Relaxed crystal structures

Ti30V6C36O (Cm), no spin, relaxed in r2SCAN:
{"group": "Cm", "cell": {"a": 15.773, "b": 9.098, "c": 10.636, "beta": 109.44}, "sites": [["Ti", "2a", 0, 0, 0], ["Ti", "2a", 0.3417, 0, 0.0098], ["Ti", "2a", 0.6744, 0, 0.0117], ["Ti", "2a", 0.0072, 0, 0.5119], ["Ti", "2a", 0.3472, 0, 0.5215], ["Ti", "2a", 0.6773, 0, 0.5062], ["Ti", "4b", 0.0075, 0.3318, 0.0114], ["Ti", "4b", 0.3414, 0.333, 0.012], ["Ti", "4b", 0.6742, 0.3261, 0.0003], ["Ti", "4b", 0.0075, 0.33, 0.5083], ["Ti", "4b", 0.3429, 0.3342, 0.5127], ["Ti", "4b", 0.6761, 0.3295, 0.5202], ["Ti", "4b", 0.0078, 0.1654, 0.2623], ["Ti", "4b", 0.3417, 0.168, 0.2621], ["Ti", "4b", 0.6763, 0.1665, 0.2619], ["Ti", "4b", 0.0073, 0.168, 0.7594], ["Ti", "4b", 0.341, 0.1675, 0.763], ["Ti", "4b", 0.6762, 0.1667, 0.7622], ["V", "2a", 0.1864, 0, 0.3112], ["V", "2a", 0.5086, 0, 0.2613], ["V", "2a", 0.8416, 0, 0.2613], ["V", "2a", 0.1743, 0, 0.7616], ["V", "2a", 0.5027, 0, 0.7743], ["V", "2a", 0.8399, 0, 0.757], ["C", "2a", 0.0936, 0, 0.3937], ["C", "2a", 0.4272, 0, 0.3864], ["C", "2a", 0.7593, 0, 0.3848], ["C", "2a", 0.091, 0, 0.8738], ["C", "2a", 0.4265, 0, 0.8879], ["C", "2a", 0.7579, 0, 0.884], ["C", "2a", 0.245, 0, 0.1396], ["C", "2a", 0.5911, 0, 0.139], ["C", "2a", 0.9238, 0, 0.137], ["C", "2a", 0.2577, 0, 0.6426], ["O", "2a", 0.5935, 0, 0.6327], ["C", "2a", 0.9237, 0, 0.6384], ["C", "4b", 0.0906, 0.3361, 0.3853], ["C", "4b", 0.4245, 0.3339, 0.3852], ["C", "4b", 0.76, 0.3337, 0.3938], ["C", "4b", 0.0894, 0.3382, 0.8832], ["C", "4b", 0.4227, 0.3346, 0.8846], ["C", "4b", 0.757, 0.3329, 0.8835], ["C", "4b", 0.0987, 0.1466, 0.1391], ["C", "4b", 0.4256, 0.1654, 0.139], ["C", "4b", 0.759, 0.1652, 0.1379], ["C", "4b", 0.0921, 0.1671, 0.6381], ["C", "4b", 0.4274, 0.1638, 0.6397], ["C", "4b", 0.7593, 0.163, 0.6391], ["C", "2a", 0.1442, 0, 0.1231]]}

Ti30V6C36N (Cm), no spin, relaxed in r2SCAN:
{"group": "Cm", "cell": {"a": 15.761, "b": 9.1, "c": 10.623, "beta": 109.35}, "sites": [["Ti", "2a", 0, 0, 0], ["Ti", "2a", 0.3416, 0, 0.0096], ["Ti", "2a", 0.6746, 0, 0.0119], ["Ti", "2a", 0.007, 0, 0.5119], ["Ti", "2a", 0.3466, 0, 0.5211], ["Ti", "2a", 0.675, 0, 0.5102], ["Ti", "4b", 0.0072, 0.3329, 0.0099], ["Ti", "4b", 0.3411, 0.3329, 0.0113], ["Ti", "4b", 0.6739, 0.3258, -0.0002], ["Ti", "4b", 0.0088, 0.334, 0.5122], ["Ti", "4b", 0.3426, 0.3342, 0.5128], ["Ti", "4b", 0.6759, 0.3295, 0.5207], ["Ti", "4b", 0.0078, 0.1658, 0.263], ["Ti", "4b", 0.3418, 0.168, 0.2627], ["Ti", "4b", 0.676, 0.1661, 0.2627], ["Ti", "4b", 0.0072, 0.1673, 0.7594], ["Ti", "4b", 0.3414, 0.1669, 0.7629], ["Ti", "4b", 0.6741, 0.1634, 0.7602], ["V", "2a", 0.186, 0, 0.3114], ["V", "2a", 0.5083, 0, 0.2608], ["V", "2a", 0.8414, 0, 0.2608], ["V", "2a", 0.1746, 0, 0.7624], ["V", "2a", 0.5062, 0, 0.7673], ["V", "2a", 0.8398, 0, 0.7574], ["C", "2a", 0.0933, 0, 0.3942], ["C", "2a", 0.4266, 0, 0.3863], ["C", "2a", 0.7587, 0, 0.3847], ["C", "2a", 0.0909, 0, 0.874], ["C", "2a", 0.4266, 0, 0.8872], ["C", "2a", 0.758, 0, 0.8844], ["C", "2a", 0.2449, 0, 0.1394], ["C", "2a", 0.5909, 0, 0.1389], ["C", "2a", 0.9235, 0, 0.1373], ["C", "2a", 0.2577, 0, 0.6428], ["N", "2a", 0.5916, 0, 0.6354], ["C", "2a", 0.9234, 0, 0.6384], ["C", "4b", 0.0903, 0.336, 0.3851], ["C", "4b", 0.4239, 0.3346, 0.3846], ["C", "4b", 0.7597, 0.3336, 0.394], ["C", "4b", 0.0897, 0.3376, 0.8839], ["C", "4b", 0.4227, 0.3342, 0.8847], ["C", "4b", 0.7573, 0.3338, 0.884], ["C", "4b", 0.0987, 0.1462, 0.1394], ["C", "4b", 0.4256, 0.1652, 0.139], ["C", "4b", 0.7589, 0.1651, 0.1382], ["C", "4b", 0.0919, 0.1666, 0.6383], ["C", "4b", 0.4266, 0.1648, 0.6393], ["C", "4b", 0.7593, 0.1631, 0.6394], ["C", "2a", 0.1441, 0, 0.1234]]}
